Relaxed structures from a DFT study of atomic F adsorbed on Si-terminated C54-TiSi2(111) precovered with 17.6 Si per nm²

They can include metastable forms and reference structures, such as a clean host or a free molecule. Learned potentials proposed many of the starting structures, and made any amorphous part.

A slab (FSi72Ti24), relaxed in rev-vdW-DF2 with the first 30 atoms held:
97
Lattice="11.8869 0 0 -3.2621 11.4608 0 0 0 25" pbc="T T F"
Si 0.07 2.651 6
Si 6.014 2.651 6
Si 2.945 6.471 6
Si 8.889 6.471 6
Si -0.123 10.292 6
Si 5.82 10.292 6
Si 3.042 1.896 6.934
Si 8.986 1.896 6.934
Si -0.026 5.716 6.934
Si 5.917 5.716 6.934
Si 2.849 9.536 6.934
Si 8.792 9.536 6.934
Ti 5.072 0.384 7.256
Ti 11.016 0.384 7.256
Ti 2.004 4.204 7.256
Ti 7.947 4.204 7.256
Ti -1.065 8.024 7.256
Ti 4.879 8.024 7.256
Ti -0.968 3.448 8.19
Ti 4.975 3.448 8.19
Ti 1.907 7.269 8.19
Ti 7.85 7.269 8.19
Ti -1.162 11.089 8.19
Ti 4.782 11.089 8.19
Si 1.062 1.936 8.512
Si 7.005 1.936 8.512
Si 3.937 5.757 8.512
Si 9.88 5.757 8.512
Si 0.868 9.577 8.512
Si 6.812 9.577 8.512
Si 4.003 1.206 9.412
Si 9.947 1.2 9.434
Si 0.952 5.043 9.425
Si 6.854 5.025 9.438
Si -2.124 8.829 9.409
Si 3.804 8.856 9.429
Si 2.895 3.458 9.678
Si 8.837 3.471 9.727
Si -0.144 7.277 9.707
Si 5.756 7.289 9.697
Si 2.708 11.118 9.716
Si 8.652 11.068 9.684
Si 0.002 2.692 10.641
Si 2.871 6.536 10.586
Si 8.816 6.5 10.598
Si -0.231 10.3 10.615
Si 5.939 2.706 10.655
Si 5.686 10.299 10.677
Ti 7.736 8.77 10.943
Ti 2.013 1.129 11.007
Ti -1.035 4.986 11.025
Ti 1.792 8.85 11.026
Ti 7.947 1.173 11.074
Ti 4.872 5.007 11.096
Ti 4.879 0.397 11.93
Ti 10.95 0.376 11.938
Ti 1.913 4.207 11.922
Ti -1.143 8.009 11.933
Si 3.906 2.721 12.048
Ti 4.801 8.004 12.008
Si 9.891 2.711 12.073
Ti 7.828 4.169 12.06
Si 6.856 6.566 12.071
Si -2.233 10.261 12.079
Si 0.993 6.605 12.208
Si 3.68 10.37 12.224
Si 0.906 1.993 13.018
Si 9.68 5.85 13.047
Si 6.763 9.671 13.053
Si 6.798 1.847 13.221
Si 3.42 5.941 13.199
Si 0.547 9.646 13.223
Si 8.859 0.418 13.418
Si 8.669 8.133 13.358
Si 2.632 8.197 13.352
Si 5.667 4.283 13.512
Si -0.057 4.85 13.508
Si 2.632 0.301 13.571
Si 4.343 1.729 14.397
Si 9.402 3.504 14.375
Si 3.025 3.718 14.427
Si 7.592 5.912 14.399
Si -2.929 11.007 14.356
Si 10.795 1.49 14.489
Si -0.32 7.073 14.457
Si 5.344 6.745 14.576
Si 3.844 10.539 14.66
Si 0.749 3.263 15.019
Si 5.656 8.992 15.027
Si 7.174 3.378 15.152
Si 1.835 9.32 15.289
Si 9.818 5.615 15.544
Si 8.088 9.049 15.485
Si 6.313 1.186 15.613
Si 3.571 5.645 15.754
Si 1.591 7.063 15.926
F 1.056 6.868 17.458

A slab (FSi72Ti24), relaxed in rev-vdW-DF2 with the first 30 atoms held:
97
Lattice="11.8869 0 0 -3.2621 11.4608 0 0 0 25" pbc="T T F"
Si 0.07 2.651 6
Si 6.014 2.651 6
Si 2.945 6.471 6
Si 8.889 6.471 6
Si -0.123 10.292 6
Si 5.82 10.292 6
Si 3.042 1.896 6.934
Si 8.986 1.896 6.934
Si -0.026 5.716 6.934
Si 5.917 5.716 6.934
Si 2.849 9.536 6.934
Si 8.792 9.536 6.934
Ti 5.072 0.384 7.256
Ti 11.016 0.384 7.256
Ti 2.004 4.204 7.256
Ti 7.947 4.204 7.256
Ti -1.065 8.024 7.256
Ti 4.879 8.024 7.256
Ti -0.968 3.448 8.19
Ti 4.975 3.448 8.19
Ti 1.907 7.269 8.19
Ti 7.85 7.269 8.19
Ti -1.162 11.089 8.19
Ti 4.782 11.089 8.19
Si 1.062 1.936 8.512
Si 7.005 1.936 8.512
Si 3.937 5.757 8.512
Si 9.88 5.757 8.512
Si 0.868 9.577 8.512
Si 6.812 9.577 8.512
Si 3.999 1.211 9.412
Si 9.955 1.213 9.436
Si 0.949 5.026 9.439
Si 6.861 5.016 9.427
Si -2.135 8.835 9.407
Si 3.802 8.849 9.419
Si 2.915 3.452 9.72
Si 8.851 3.481 9.742
Si -0.14 7.27 9.692
Si 5.75 7.275 9.7
Si 2.698 11.113 9.689
Si 8.643 11.082 9.691
Si 5.909 2.687 10.627
Si 2.87 6.531 10.618
Si 8.828 6.484 10.616
Si -0.244 10.297 10.608
Si -0.004 2.707 10.655
Si 5.703 10.319 10.653
Ti 7.725 8.761 10.947
Ti 2.041 1.145 11.039
Ti 1.806 8.846 11.026
Ti 7.954 1.201 11.057
Ti -0.993 5.025 11.132
Ti 4.886 4.984 11.065
Ti 4.866 0.338 11.906
Ti 10.874 0.39 11.946
Ti 1.917 4.181 11.945
Ti -1.194 8.016 11.88
Ti 7.82 4.186 12.048
Ti 4.759 7.996 12.028
Si -2.274 10.31 12.048
Si 6.84 6.552 12.061
Si 3.708 10.402 12.089
Si 3.968 2.698 12.228
Si 9.89 2.763 12.154
Si 0.985 6.64 12.17
Si 0.865 1.968 13.016
Si 6.701 9.688 13.044
Si 6.627 1.863 13.13
Si 3.526 5.918 13.128
Si 9.812 5.918 13.22
Si 0.509 9.592 13.155
Si 8.593 8.126 13.301
Si 8.755 0.451 13.42
Si 5.63 4.13 13.548
Si 2.623 8.364 13.47
Si 2.626 0.271 13.612
Si 0.059 4.947 13.678
Si 7.513 5.735 14.336
Si -2.956 11.041 14.306
Si 10.776 1.565 14.492
Si 3.268 3.491 14.524
Si 9.129 3.459 14.49
Si 5.332 6.754 14.535
Si -0.911 8.002 14.544
Si 3.934 10.369 14.526
Si 1.456 6.669 14.815
Si 0.844 3.228 15.014
Si 5.762 8.954 15.108
Si 6.065 0.85 15.295
Si 6.941 3.045 15.349
Si 3.76 1.33 15.363
Si 1.155 8.95 15.538
Si 8.245 9.037 15.479
Si 9.587 5.585 15.63
Si 3.485 5.59 15.654
F 3.128 1.048 16.839

A slab (FSi72Ti24), relaxed in rev-vdW-DF2 with the first 30 atoms held:
97
Lattice="11.8869 0 0 -3.2621 11.4608 0 0 0 25" pbc="T T F"
Si 0.07 2.651 6
Si 6.014 2.651 6
Si 2.945 6.471 6
Si 8.889 6.471 6
Si -0.123 10.292 6
Si 5.82 10.292 6
Si 3.042 1.896 6.934
Si 8.986 1.896 6.934
Si -0.026 5.716 6.934
Si 5.917 5.716 6.934
Si 2.849 9.536 6.934
Si 8.792 9.536 6.934
Ti 5.072 0.384 7.256
Ti 11.016 0.384 7.256
Ti 2.004 4.204 7.256
Ti 7.947 4.204 7.256
Ti -1.065 8.024 7.256
Ti 4.879 8.024 7.256
Ti -0.968 3.448 8.19
Ti 4.975 3.448 8.19
Ti 1.907 7.269 8.19
Ti 7.85 7.269 8.19
Ti -1.162 11.089 8.19
Ti 4.782 11.089 8.19
Si 1.062 1.936 8.512
Si 7.005 1.936 8.512
Si 3.937 5.757 8.512
Si 9.88 5.757 8.512
Si 0.868 9.577 8.512
Si 6.812 9.577 8.512
Si 3.994 1.205 9.403
Si 9.95 1.2 9.428
Si 0.946 5.048 9.419
Si 6.869 5.027 9.425
Si -2.125 8.833 9.414
Si 3.796 8.854 9.44
Si 2.887 3.465 9.668
Si 8.841 3.472 9.723
Si -0.149 7.283 9.709
Si 5.758 7.286 9.699
Si 2.711 11.122 9.723
Si 8.656 11.071 9.688
Si 0.006 2.699 10.644
Si 5.951 2.696 10.646
Si 2.882 6.533 10.589
Si 8.807 6.501 10.608
Si -0.227 10.304 10.622
Si 5.686 10.295 10.678
Ti 2.012 1.135 11
Ti -1.041 4.986 11.017
Ti 4.88 4.989 11.032
Ti 7.735 8.778 10.958
Ti 7.955 1.165 11.061
Ti 1.793 8.849 11.09
Ti 4.877 0.402 11.925
Ti 10.956 0.38 11.935
Ti 1.909 4.218 11.927
Ti -1.142 8.025 11.946
Si 3.907 2.724 12.004
Ti 4.796 8.003 12.024
Si 9.889 2.698 12.052
Ti 7.836 4.172 12.066
Si 0.962 6.586 12.141
Si 6.836 6.556 12.092
Si -2.22 10.281 12.095
Si 3.664 10.379 12.257
Si 0.9 2.003 13.02
Si 9.662 5.851 13.05
Si 3.583 5.864 13.13
Si 6.758 9.689 13.067
Si 6.828 1.845 13.204
Si 0.583 9.683 13.29
Si 8.858 0.421 13.419
Si 5.611 4.234 13.409
Si 2.647 8.102 13.399
Si 8.661 8.146 13.378
Si -0.058 4.887 13.506
Si 2.663 0.366 13.556
Si 9.444 3.539 14.342
Si 4.346 1.899 14.379
Si -0.307 7.098 14.444
Si -2.906 11.037 14.361
Si 10.769 1.489 14.489
Si 2.965 3.84 14.486
Si 7.59 6 14.455
Si 5.349 6.815 14.613
Si 3.748 10.58 14.682
Si 0.719 3.287 15.013
Si 5.605 9.071 15.025
Si 7.202 3.518 15.062
Si 9.888 5.641 15.537
Si 1.842 7.304 15.519
Si 8.057 9.099 15.489
Si 1.676 9.618 15.467
Si 6.332 1.323 15.577
Si 3.64 5.697 15.888
F 0.95 10.475 16.656
